Relaxed structures from a DFT study of interstitial O in amorphous In-Ga-Zn oxide (In:Ga:Zn = 3:1:1)

They can include metastable forms and reference structures, such as a clean host or a free molecule. Learned potentials proposed many of the starting structures, and made any amorphous part.

A periodic cell (Ga14In42O99Zn14), relaxed in r2SCAN:
169
Lattice="12.9138 0 0 0 12.9138 0 0 0 12.9138" pbc="T T T"
In 4.991 7.278 0.043
In 4.844 10.619 0.132
O 3.758 12.455 0.239
O 11.282 1.606 0.348
Ga 5.105 0.812 0.43
Ga 9.381 1.377 0.393
O 4.023 2.432 0.408
O 8.7 9.671 0.464
In 1.942 2.513 0.728
O 11.213 4.259 0.695
O 1.032 5.958 0.662
O 11.715 8.495 0.675
In 0.015 12.771 0.924
O 8.42 6.103 0.999
Zn 2.403 9.032 0.951
O 5.914 5.16 1.173
O 1.114 10.892 1.195
O 6.422 11.779 1.198
Ga 2.731 5.84 1.323
O 6.185 8.397 1.487
O 11.017 5.367 1.621
O 11.35 11.339 1.649
O 3.641 7.339 1.736
Ga 12.59 9.796 1.731
O 6.103 1.546 1.751
Ga 11.756 2.686 1.875
In 12.47 6.844 1.891
O 1.802 0.675 1.984
O 3.807 10.139 1.955
O 8.963 1.099 2.149
In 5.132 3.458 2.097
In 7.484 10.051 2.144
O 0.61 3.155 2.18
O 3.086 4.279 2.196
O 1.107 8.395 2.195
Ga 7.309 0.222 2.433
In 2.791 11.843 2.408
In 7.101 6.577 2.547
O 12.063 0.799 2.745
In 4.687 8.606 3.117
O 8.377 11.647 3.106
In 10.291 12.538 3.183
O 8.356 8.444 3.33
O 10.8 3.155 3.358
In 9.854 4.99 3.437
O 12.055 9.336 3.438
O 7.865 4.993 3.652
O 0.87 6.114 3.684
O 11.07 6.757 3.781
In 0.884 0.868 3.9
In 1.868 4.129 3.92
Ga 1.501 7.879 3.936
O 6.038 10.02 3.968
O 5.268 3.316 4.098
O 5.862 7.138 4.105
O 1.22 11.602 4.123
O 6.714 0.638 4.236
In 10.229 8.716 4.223
O 3.902 12.484 4.217
O 2.443 2.131 4.54
O 3.224 7.987 4.474
Zn 4.456 1.617 4.62
O 10.759 10.954 4.739
Ga 12.686 10.457 4.871
O 10.003 0.773 4.981
Zn 6.747 4.229 5.02
In 5.919 11.814 5.007
Zn 8.22 1.426 5.129
In 11.278 2.505 5.339
O 0.226 3.814 5.327
In 12.262 5.76 5.268
O 0.667 8.734 5.337
In 7.28 8.818 5.275
O 10.446 4.655 5.569
In 4.379 6.621 5.598
O 2.977 4.866 5.664
O 12.908 1.185 5.833
In 2.589 11.567 5.807
O 9.187 8.313 5.999
O 8.084 3.147 6.085
O 7.63 10.962 6.145
Zn 1.427 2.468 6.276
In 9.699 11.806 6.305
O 5.739 5.225 6.407
O 5.068 1.868 6.498
O 5.802 8.096 6.608
O 0.087 11.085 6.569
O 2.793 9.776 6.743
O 0.405 6.532 6.834
O 4.761 11.728 6.781
Ga 1.608 8.336 6.932
In 4.331 3.835 7.144
O 8.3 0.487 7.202
Ga 9.487 4.311 7.153
Zn 1.873 5.293 7.297
O 3.061 7.13 7.288
O 2.131 12.813 7.373
O 10.733 2.768 7.499
In 6.948 2.151 7.604
O 2.692 2.519 7.643
Zn 6.773 6.628 7.614
In 4.634 9.613 7.561
In 0.052 0.027 7.727
O 10.861 0.007 7.685
O 10.299 10.377 7.85
In 3.942 0.665 7.939
O 8.237 5.398 7.905
Zn 9.404 8.71 7.929
Zn 12.265 9.949 8.017
In 7.069 11.834 8.109
Ga 9.765 1.318 8.4
O 10.83 5.138 8.498
O 0.664 8.621 8.499
O 6.215 10.131 8.708
O 5.881 0.558 8.807
O 5.709 3.364 8.776
O 0.563 4.523 8.797
O 3.26 4.846 8.75
In 12.537 6.618 8.8
Ga 11.867 3.561 8.915
O 8.489 2.52 9.006
Ga 3.721 6.696 9.049
O 8 7.901 8.995
O 10.882 7.847 9.145
O 0.12 1.866 9.24
O 5.572 6.494 9.261
O 12.534 11.498 9.32
O 4.124 8.665 9.412
In 2.005 3.029 9.555
In 9.312 6.327 9.564
In 10.377 11.617 9.634
Zn 6.475 4.86 9.8
O 8.308 11.818 9.776
O 3.444 1.404 10.118
In 6.283 8.593 10.082
O 10.366 0.817 10.156
O 2.246 7.018 10.159
In 5.522 1.958 10.376
In 2.417 9.121 10.51
Zn 9.174 3.087 10.682
O 11.204 3.434 10.714
O 8.219 4.905 10.745
O 2.194 11.305 10.761
O 12.496 6.274 10.972
O 10.466 10.023 11.047
Ga 0.37 11.103 10.959
In 12.076 1.407 11.182
In 11.583 8.255 11.323
O 0.494 9.303 11.37
Zn 2.685 0.121 11.46
O 5.827 3.771 11.455
In 1.505 5.736 11.54
O 2.076 3.707 11.591
O 10.007 6.824 11.616
O 6.205 10.228 11.579
In 7.395 11.904 11.62
O 6.668 7.317 11.747
O 6.073 0.602 11.799
Zn 11.125 5.099 11.824
Zn 4.046 4 12.016
O 12.126 12.137 11.967
O 1.065 1.125 12.27
O 3.612 8.953 12.346
O 8.576 2.792 12.508
O 3.551 5.79 12.5
O 9.064 12.601 12.611
In 7.473 4.59 12.718
In 8.504 7.765 12.707
In 10.292 10.935 12.854

A periodic cell (Ga14In42O99Zn14), relaxed in HSE06:
169
Lattice="12.9138 0 0 0 12.9138 0 0 0 12.9138" pbc="T T T"
In 4.976 7.34 0.042
In 4.878 10.66 0.166
O 3.779 12.47 0.2
O 11.253 1.601 0.329
Ga 5.095 0.834 0.429
Ga 9.357 1.354 0.376
O 4.001 2.446 0.433
O 8.74 9.609 0.503
In 1.932 2.475 0.711
O 11.237 4.279 0.701
O 1.056 5.956 0.659
O 11.746 8.453 0.663
In 0.019 12.732 0.914
O 8.39 6.09 0.989
Zn 2.405 9.069 0.988
O 5.935 5.1 1.204
O 1.099 10.863 1.219
Ga 2.751 5.853 1.331
O 6.399 11.749 1.288
O 6.185 8.39 1.506
O 11.032 5.353 1.622
O 11.332 11.318 1.618
O 3.631 7.375 1.725
Ga 12.56 9.77 1.728
O 6.078 1.53 1.769
Ga 11.755 2.672 1.846
In 12.488 6.821 1.88
O 1.808 0.631 1.976
O 3.815 10.164 1.982
O 8.943 1.061 2.124
In 5.121 3.441 2.126
O 0.62 3.108 2.158
O 3.102 4.317 2.235
O 1.092 8.382 2.211
In 7.502 10.033 2.15
Ga 7.293 0.189 2.445
In 7.092 6.557 2.549
In 2.757 11.811 2.481
O 12.061 0.773 2.708
In 4.691 8.602 3.126
O 8.403 11.622 3.098
In 10.287 12.533 3.175
O 10.821 3.14 3.344
In 9.871 4.964 3.439
O 8.347 8.436 3.355
O 12.02 9.326 3.441
O 7.899 5.025 3.682
O 0.869 6.105 3.683
O 11.075 6.724 3.792
In 0.866 0.901 3.864
In 1.889 4.139 3.931
Ga 1.499 7.867 3.94
O 6.033 10.003 3.992
O 5.287 3.294 4.111
O 5.832 7.104 4.08
O 1.177 11.622 4.108
O 6.699 0.589 4.243
In 10.224 8.667 4.22
O 3.844 12.433 4.307
O 2.439 2.128 4.517
O 3.223 7.968 4.468
Zn 4.446 1.622 4.662
O 10.78 10.975 4.749
Ga 12.662 10.464 4.855
O 9.993 0.777 4.961
Zn 6.756 4.237 5.027
In 5.873 11.79 5.01
Zn 8.195 1.391 5.165
In 11.271 2.487 5.335
O 0.236 3.796 5.293
In 12.269 5.723 5.256
O 0.689 8.76 5.328
In 7.298 8.846 5.287
O 10.461 4.615 5.567
In 4.386 6.625 5.597
O 2.985 4.868 5.671
O -0.001 1.185 5.815
In 2.46 11.56 5.842
O 9.196 8.325 5.996
O 8.072 3.14 6.102
O 7.648 10.965 6.126
Zn 1.442 2.461 6.26
In 9.689 11.797 6.295
O 5.728 5.232 6.415
O 5.066 1.888 6.531
O 0.159 11.109 6.546
O 5.815 8.108 6.59
O 2.837 9.792 6.734
O 0.386 6.512 6.813
Ga 1.632 8.357 6.919
O 4.874 11.749 6.864
Ga 9.488 4.299 7.15
O 8.278 0.501 7.181
In 4.331 3.855 7.169
Zn 1.876 5.314 7.295
O 3.064 7.147 7.285
O 2.136 12.839 7.394
O 10.732 2.758 7.504
O 10.855 0.006 7.648
In 6.949 2.171 7.633
O 2.69 2.542 7.647
Zn 6.775 6.631 7.622
In 4.666 9.623 7.566
In 0.042 0.053 7.728
O 10.331 10.37 7.829
In 3.951 0.679 7.943
O 8.255 5.403 7.898
Zn 9.421 8.704 7.933
Zn 12.297 9.97 7.99
In 7.011 11.854 8.047
Ga 9.761 1.302 8.395
O 10.822 5.127 8.506
O 0.643 8.595 8.451
O 3.253 4.876 8.749
O 6.262 10.117 8.699
O 5.88 0.586 8.837
O 5.709 3.383 8.789
O 0.552 4.518 8.788
In 12.511 6.612 8.769
Ga 11.862 3.554 8.918
O 8.497 2.5 9.018
Ga 3.723 6.725 9.05
O 8.008 7.896 9.007
O 0.117 1.866 9.246
O 10.872 7.825 9.154
O 5.569 6.52 9.264
O 12.532 11.512 9.297
O 4.133 8.704 9.411
In 1.993 3.043 9.549
In 9.304 6.32 9.564
In 10.377 11.596 9.603
O 8.313 11.847 9.679
Zn 6.446 4.884 9.832
O 10.391 0.777 10.128
O 3.435 1.42 10.112
In 6.299 8.618 10.085
O 2.305 7.057 10.214
In 5.491 1.982 10.38
In 2.457 9.149 10.555
Zn 9.164 3.117 10.681
O 11.197 3.422 10.711
O 2.175 11.305 10.747
O 8.199 4.923 10.765
O 12.519 6.279 10.949
Ga 0.353 11.097 10.934
O 10.483 10.038 11.045
In 12.063 1.391 11.18
In 11.586 8.252 11.31
O 0.49 9.3 11.319
Zn 2.687 0.111 11.447
O 5.812 3.773 11.464
In 1.521 5.756 11.54
In 7.376 11.97 11.483
O 2.083 3.73 11.574
O 10.017 6.823 11.608
O 6.216 10.291 11.582
O 6.087 0.651 11.807
Zn 11.155 5.099 11.811
O 6.651 7.381 11.758
O 12.137 12.135 11.962
Zn 4.041 4.02 12.053
O 1.051 1.12 12.267
O 3.634 9.01 12.375
O 8.571 2.786 12.506
O 3.577 5.816 12.521
O 9.018 12.588 12.565
In 7.463 4.556 12.737
In 8.508 7.735 12.702
In 10.245 10.94 12.842

A periodic cell (Ga14In42O99Zn14, charge -1, net moment 1 μB), relaxed in r2SCAN:
169
Lattice="12.9138 0 0 0 12.9138 0 0 0 12.9138" pbc="T T T"
In 5.001 7.359 0.035
In 4.822 10.666 0.118
O 3.76 12.484 0.224
Ga 5.047 0.886 0.429
O 11.313 1.822 0.424
Ga 9.439 1.447 0.501
O 3.972 2.492 0.469
O 8.716 9.682 0.518
In 1.847 2.49 0.614
O 1.133 6.03 0.645
O 11.673 8.396 0.701
Zn 2.38 9.06 0.975
In 0.002 12.732 0.983
O 11.309 4.899 1.085
O 5.988 5.162 1.211
O 8.583 6.073 1.166
O 1.098 10.838 1.246
O 6.471 11.761 1.173
Ga 2.806 5.884 1.327
O 6.224 8.369 1.533
Ga 11.856 3.122 1.709
O 3.663 7.418 1.723
O 11.325 11.242 1.7
O 6.058 1.538 1.781
In 12.438 6.687 1.792
Ga 12.556 9.711 1.761
O 1.795 0.667 1.976
O 3.825 10.176 1.964
In 5.129 3.48 2.148
O 8.936 1.13 2.224
O 1.062 8.353 2.184
In 7.479 10.057 2.18
O 0.695 3.129 2.267
O 3.179 4.412 2.306
Ga 7.296 0.226 2.446
In 2.758 11.84 2.458
In 7.069 6.593 2.606
O 12.059 0.664 2.783
In 9.777 5.027 2.879
O 8.364 11.658 3.137
O 10.833 3.28 3.227
In 4.665 8.637 3.151
In 10.29 12.524 3.219
O 8.335 8.447 3.379
O 11.014 6.648 3.536
O 12.034 9.3 3.499
O 7.907 5.02 3.67
O 0.8 6.1 3.672
In 0.851 0.923 3.882
In 1.881 4.145 3.927
Ga 1.434 7.867 3.93
O 6.035 10.03 4.005
O 5.307 3.306 4.143
O 5.826 7.162 4.142
In 10.225 8.651 4.212
O 1.212 11.614 4.165
O 3.904 12.48 4.239
O 6.7 0.631 4.255
O 2.446 2.131 4.549
O 3.173 7.961 4.46
Zn 4.454 1.603 4.626
O 10.742 10.968 4.78
Ga 12.661 10.482 4.902
O 10 0.825 4.996
Zn 6.796 4.245 5.032
Zn 8.205 1.429 5.137
In 5.92 11.819 5.062
In 12.17 5.716 5.196
In 11.23 2.565 5.264
O 0.21 3.81 5.303
O 0.677 8.779 5.344
In 7.296 8.851 5.335
O 10.421 4.609 5.54
In 4.363 6.642 5.618
O 2.982 4.887 5.653
O 12.849 1.215 5.842
In 2.576 11.575 5.831
O 9.226 8.291 6.02
O 8.068 3.136 6.121
O 7.632 10.95 6.193
Zn 1.384 2.467 6.264
O 5.752 5.248 6.407
In 9.728 11.842 6.361
O 5.078 1.84 6.503
O 5.806 8.11 6.645
O 0.041 11.104 6.612
O 0.346 6.538 6.758
O 2.8 9.785 6.77
O 4.723 11.716 6.8
Ga 1.605 8.356 6.922
In 4.343 3.826 7.091
Ga 9.49 4.362 7.119
O 8.313 0.468 7.223
Zn 1.843 5.332 7.25
O 3.04 7.146 7.299
O 2.105 12.817 7.399
In 6.951 2.121 7.618
O 2.702 2.512 7.576
O 10.63 2.805 7.599
Zn 6.777 6.62 7.645
In 4.639 9.632 7.609
O 10.849 0.044 7.775
In 0.034 0.064 7.757
In 3.943 0.647 7.942
O 10.278 10.421 7.926
O 8.203 5.323 7.982
Zn 9.436 8.724 7.963
Zn 12.262 9.974 8.078
In 7.148 11.821 8.202
O 10.838 5.236 8.42
Ga 9.763 1.348 8.532
O 0.671 8.615 8.505
O 3.262 4.856 8.662
O 6.243 10.124 8.749
O 5.889 0.513 8.798
O 5.687 3.353 8.762
O 0.551 4.579 8.793
In 12.54 6.648 8.775
Ga 11.829 3.642 8.915
O 8.011 7.87 8.986
Ga 3.718 6.679 9.062
O 0.119 1.962 9.239
O 8.324 2.3 9.226
O 10.889 7.881 9.175
O 5.576 6.485 9.312
O 4.132 8.653 9.44
O 12.561 11.514 9.373
In 2.033 3.043 9.458
In 9.345 6.318 9.604
In 10.425 11.683 9.732
Zn 6.504 4.825 9.766
O 8.346 11.877 9.898
O 3.484 1.363 10.057
In 6.318 8.571 10.116
O 2.275 6.97 10.214
O 10.497 0.888 10.26
In 5.579 1.924 10.351
In 2.392 9.08 10.526
Zn 9.13 3.108 10.743
O 11.054 3.582 10.67
O 8.204 4.929 10.766
O 2.212 11.259 10.77
O 12.504 6.309 10.967
Ga 0.385 11.136 11.03
O 10.435 10.018 11.078
In 12.173 1.683 11.273
In 11.582 8.258 11.333
Zn 2.725 0.092 11.396
O 2.347 3.703 11.408
O 0.483 9.317 11.403
O 5.915 3.711 11.47
In 1.47 5.62 11.536
O 6.228 10.218 11.614
O 10.008 6.819 11.65
O 6.076 0.622 11.842
O 6.747 7.301 11.823
In 7.415 11.918 11.755
Zn 11.276 5.079 11.987
Zn 4.173 4.034 12.053
O 12.096 12.1 12.057
O 1.118 0.968 12.23
O 0.266 3.561 12.299
O 3.61 8.987 12.358
O 3.631 5.8 12.524
O 8.692 2.919 12.649
In 7.489 4.641 12.729
O 9.106 12.674 12.698
In 8.582 7.764 12.799
In 10.301 10.964 12.874

A periodic cell (Ga14In42O99Zn14, charge -1, net moment 1 μB), relaxed in HSE06:
169
Lattice="12.9138 0 0 0 12.9138 0 0 0 12.9138" pbc="T T T"
In 4.99 7.426 0.039
O 3.803 12.505 0.131
In 4.874 10.715 0.17
Ga 5.043 0.91 0.425
O 11.262 1.828 0.392
Ga 9.402 1.413 0.466
O 3.935 2.504 0.481
In 1.829 2.427 0.612
O 1.151 5.993 0.641
O 8.771 9.597 0.583
O 11.699 8.339 0.689
Zn 2.381 9.098 1.017
In 0.023 12.651 0.974
O 11.325 4.872 1.091
O 6.004 5.106 1.243
O 8.561 6.042 1.156
Ga 2.824 5.902 1.337
O 1.082 10.782 1.286
O 6.427 11.736 1.302
O 6.219 8.366 1.553
Ga 11.842 3.072 1.707
O 3.634 7.465 1.711
O 11.309 11.204 1.675
O 6.021 1.532 1.804
In 12.459 6.649 1.782
Ga 12.514 9.664 1.772
O 1.82 0.594 1.973
O 3.828 10.206 2.002
O 8.908 1.082 2.181
In 5.11 3.466 2.174
O 1.035 8.326 2.204
In 7.501 10.04 2.192
O 0.691 3.046 2.276
O 3.19 4.447 2.337
Ga 7.271 0.19 2.463
In 7.059 6.57 2.609
In 2.706 11.78 2.589
O 12.053 0.644 2.714
In 9.776 4.993 2.834
O 8.391 11.633 3.142
O 10.83 3.265 3.224
In 4.666 8.628 3.163
In 10.287 12.527 3.21
O 8.308 8.418 3.413
O 11.02 6.586 3.523
O 11.971 9.275 3.519
O 7.947 5.046 3.69
O 0.8 6.083 3.673
In 0.82 0.999 3.815
In 1.903 4.151 3.937
Ga 1.428 7.85 3.939
O 6.032 10 4.036
O 5.748 7.079 4.079
O 1.138 11.638 4.141
O 5.325 3.295 4.153
In 10.214 8.518 4.192
O 6.664 0.582 4.263
O 3.823 12.401 4.388
O 2.454 2.126 4.521
O 3.164 7.954 4.462
Zn 4.455 1.62 4.68
O 10.794 11.058 4.791
Ga 12.619 10.497 4.886
O 9.976 0.849 4.966
Zn 6.807 4.256 5.037
In 5.857 11.788 5.058
Zn 8.161 1.394 5.186
In 12.178 5.658 5.181
In 11.214 2.546 5.271
O 0.224 3.775 5.256
O 0.709 8.821 5.333
In 7.345 8.908 5.363
O 10.446 4.569 5.57
In 4.368 6.636 5.605
O 2.989 4.889 5.659
O 12.86 1.208 5.817
In 2.368 11.575 5.886
O 9.257 8.289 6.016
O 8.054 3.139 6.142
Zn 1.407 2.448 6.243
O 7.674 10.954 6.155
In 9.709 11.844 6.348
O 5.745 5.258 6.415
O 5.08 1.871 6.547
O 5.839 8.12 6.604
O 0.153 11.137 6.589
O 0.322 6.514 6.723
O 2.874 9.827 6.757
Ga 1.656 8.406 6.9
O 4.94 11.749 6.943
In 4.344 3.857 7.126
Ga 9.49 4.342 7.133
O 8.272 0.49 7.182
Zn 1.847 5.362 7.24
O 3.057 7.18 7.285
O 2.119 12.856 7.446
O 2.7 2.549 7.583
O 10.641 2.793 7.615
Zn 6.789 6.625 7.642
In 4.702 9.64 7.607
O 10.839 0.043 7.735
In 6.958 2.161 7.664
In 0.021 0.107 7.775
O 10.337 10.406 7.882
In 3.964 0.67 7.954
O 8.218 5.326 7.987
Zn 9.467 8.718 7.972
Zn 12.308 9.998 8.041
In 7.044 11.86 8.101
O 10.828 5.225 8.443
O 0.658 8.594 8.435
Ga 9.77 1.331 8.537
O 3.253 4.908 8.661
In 12.521 6.644 8.73
O 6.339 10.088 8.723
O 5.69 3.391 8.784
O 0.539 4.577 8.766
O 5.891 0.574 8.86
Ga 11.827 3.637 8.922
O 8.039 7.864 8.999
Ga 3.732 6.729 9.05
O 0.121 1.959 9.246
O 8.363 2.311 9.221
O 10.896 7.86 9.189
O 5.582 6.531 9.303
O 12.553 11.53 9.347
O 4.157 8.712 9.433
In 2.013 3.074 9.453
In 9.344 6.309 9.611
In 10.419 11.644 9.688
O 8.352 11.924 9.743
Zn 6.473 4.871 9.807
O 3.464 1.397 10.057
In 6.355 8.603 10.121
O 10.527 0.832 10.235
O 2.343 7.043 10.249
In 5.519 1.979 10.372
In 2.453 9.134 10.569
Zn 9.125 3.152 10.739
O 11.062 3.559 10.672
O 2.181 11.265 10.739
O 8.179 4.955 10.802
O 12.537 6.304 10.945
Ga 0.359 11.121 11.001
O 10.431 10.021 11.072
In 12.158 1.647 11.276
In 11.588 8.249 11.317
O 0.483 9.306 11.346
Zn 2.726 0.082 11.38
O 2.303 3.763 11.387
O 5.867 3.749 11.48
In 1.515 5.696 11.526
O 10.026 6.813 11.643
O 6.252 10.313 11.612
In 7.402 12.018 11.55
O 6.73 7.384 11.832
O 6.122 0.712 11.857
Zn 11.327 5.063 11.979
Zn 4.123 4.052 12.084
O 12.093 12.063 12.064
O 1.099 0.929 12.235
O 0.252 3.494 12.338
O 3.645 9.059 12.389
O 3.66 5.842 12.546
O 8.652 2.888 12.628
O 9.052 12.645 12.635
In 7.462 4.588 12.751
In 8.592 7.72 12.794
In 10.252 10.956 12.866

A periodic cell (Ga14In42O99Zn14, charge -2), relaxed in r2SCAN:
169
Lattice="12.9138 0 0 0 12.9138 0 0 0 12.9138" pbc="T T T"
In 4.997 7.397 0.041
In 4.848 10.691 0.155
O 3.762 12.49 0.155
Ga 4.992 0.914 0.439
Ga 9.38 1.383 0.519
O 11.239 1.591 0.487
In 1.776 2.531 0.519
O 3.925 2.521 0.477
O 8.721 9.631 0.556
O 1.12 5.982 0.655
O 11.668 8.398 0.676
Zn 2.359 9.104 0.962
In 12.843 12.734 0.976
O 8.555 6.079 1.149
O 11.237 5.026 1.154
O 5.987 5.152 1.226
O 1.059 10.825 1.224
Ga 2.798 5.915 1.342
O 6.399 11.738 1.299
Ga 11.942 3.194 1.496
O 6.199 8.386 1.548
O 3.63 7.466 1.705
Ga 12.516 9.72 1.741
O 11.252 11.212 1.682
O 5.979 1.527 1.823
In 12.426 6.714 1.803
O 1.795 0.633 1.908
O 3.796 10.195 1.982
O 8.851 1.091 2.235
In 5.102 3.49 2.165
O 1.047 8.348 2.171
In 7.478 10.044 2.195
O 0.728 3.035 2.362
O 3.21 4.488 2.356
Ga 7.222 0.193 2.478
In 2.685 11.811 2.512
In 7.083 6.588 2.605
O 12.067 0.527 2.854
In 9.825 4.981 2.901
O 10.918 3.231 3.103
In 4.647 8.634 3.157
O 8.33 11.636 3.198
In 10.25 12.499 3.215
O 8.326 8.436 3.406
O 12.023 9.293 3.484
O 11.016 6.652 3.589
O 7.949 5.03 3.677
O 0.798 6.108 3.677
In 0.872 1.074 3.771
In 1.898 4.163 3.937
Ga 1.42 7.878 3.922
O 6.013 9.993 4.04
O 5.791 7.116 4.103
O 1.173 11.612 4.119
O 5.331 3.319 4.159
In 10.229 8.625 4.23
O 6.634 0.62 4.285
O 3.848 12.427 4.346
O 3.158 7.944 4.464
O 2.504 2.143 4.559
Zn 4.502 1.604 4.654
O 10.738 10.944 4.799
Ga 12.639 10.51 4.864
O 9.977 0.816 4.982
Zn 6.821 4.254 5.028
In 11.257 2.526 5.147
In 5.868 11.786 5.061
Zn 8.169 1.389 5.176
In 12.18 5.703 5.209
O 0.238 3.81 5.312
O 0.694 8.821 5.336
In 7.326 8.864 5.355
O 10.437 4.545 5.479
In 4.383 6.631 5.608
O 3.004 4.891 5.665
O 12.881 1.217 5.813
In 2.397 11.59 5.855
O 9.243 8.264 6.041
O 8.069 3.133 6.122
O 7.662 10.937 6.16
Zn 1.411 2.455 6.263
O 5.778 5.248 6.417
In 9.707 11.831 6.361
O 5.1 1.856 6.54
O 5.834 8.091 6.632
O 0.123 11.155 6.574
O 0.379 6.553 6.74
O 2.871 9.818 6.731
Ga 1.659 8.386 6.89
O 4.92 11.745 6.943
In 4.359 3.839 7.108
Ga 9.51 4.322 7.076
O 8.273 0.485 7.179
Zn 1.861 5.334 7.246
O 3.076 7.173 7.286
O 2.123 12.824 7.463
O 2.715 2.528 7.592
O 10.631 2.785 7.595
Zn 6.826 6.604 7.643
In 4.694 9.632 7.605
In 6.967 2.158 7.659
O 10.835 0.036 7.761
In 0.027 0.125 7.779
O 10.343 10.394 7.893
In 3.968 0.656 7.963
O 8.249 5.295 7.969
Zn 9.472 8.711 7.982
Zn 12.319 10.001 8.037
In 7.054 11.848 8.111
O 10.886 5.239 8.351
Ga 9.773 1.341 8.549
O 0.717 8.641 8.466
O 3.278 4.886 8.665
O 6.351 10.064 8.718
O 5.698 3.39 8.791
O 0.574 4.577 8.765
In 12.589 6.651 8.764
O 5.898 0.559 8.873
Ga 11.847 3.632 8.87
Ga 3.745 6.708 9.043
O 8.059 7.827 8.992
O 0.115 1.971 9.232
O 8.345 2.292 9.248
O 10.941 7.864 9.171
O 5.598 6.51 9.303
O 4.163 8.685 9.432
O 12.572 11.524 9.351
In 2.033 3.054 9.478
In 9.402 6.272 9.596
In 10.436 11.658 9.708
Zn 6.499 4.86 9.81
O 8.355 11.927 9.76
O 3.473 1.387 10.073
In 6.362 8.568 10.116
O 2.301 7.013 10.188
O 10.517 0.86 10.26
In 5.545 1.974 10.387
In 2.419 9.117 10.509
O 11.065 3.591 10.617
O 2.2 11.264 10.738
Zn 9.141 3.132 10.754
O 8.203 4.933 10.782
O 12.553 6.282 10.967
O 10.375 9.989 11.044
Ga 0.378 11.128 11.019
In 12.119 1.728 11.338
In 11.583 8.245 11.318
Zn 2.703 0.092 11.392
O 2.319 3.738 11.426
O 0.485 9.3 11.36
O 5.904 3.753 11.5
In 1.544 5.678 11.537
O 10.027 6.819 11.618
O 6.227 10.28 11.595
In 7.383 11.99 11.573
O 6.737 7.338 11.826
O 6.097 0.694 11.886
Zn 11.47 4.967 12.037
Zn 4.145 4.051 12.054
O 12.066 12.017 12.059
O 1.078 0.953 12.177
O 3.62 9.028 12.355
O 3.632 5.836 12.534
O 8.72 2.907 12.662
O 12.854 3.441 12.671
O 9.007 12.628 12.673
In 7.504 4.623 12.761
In 8.611 7.74 12.771
In 10.244 10.945 12.844
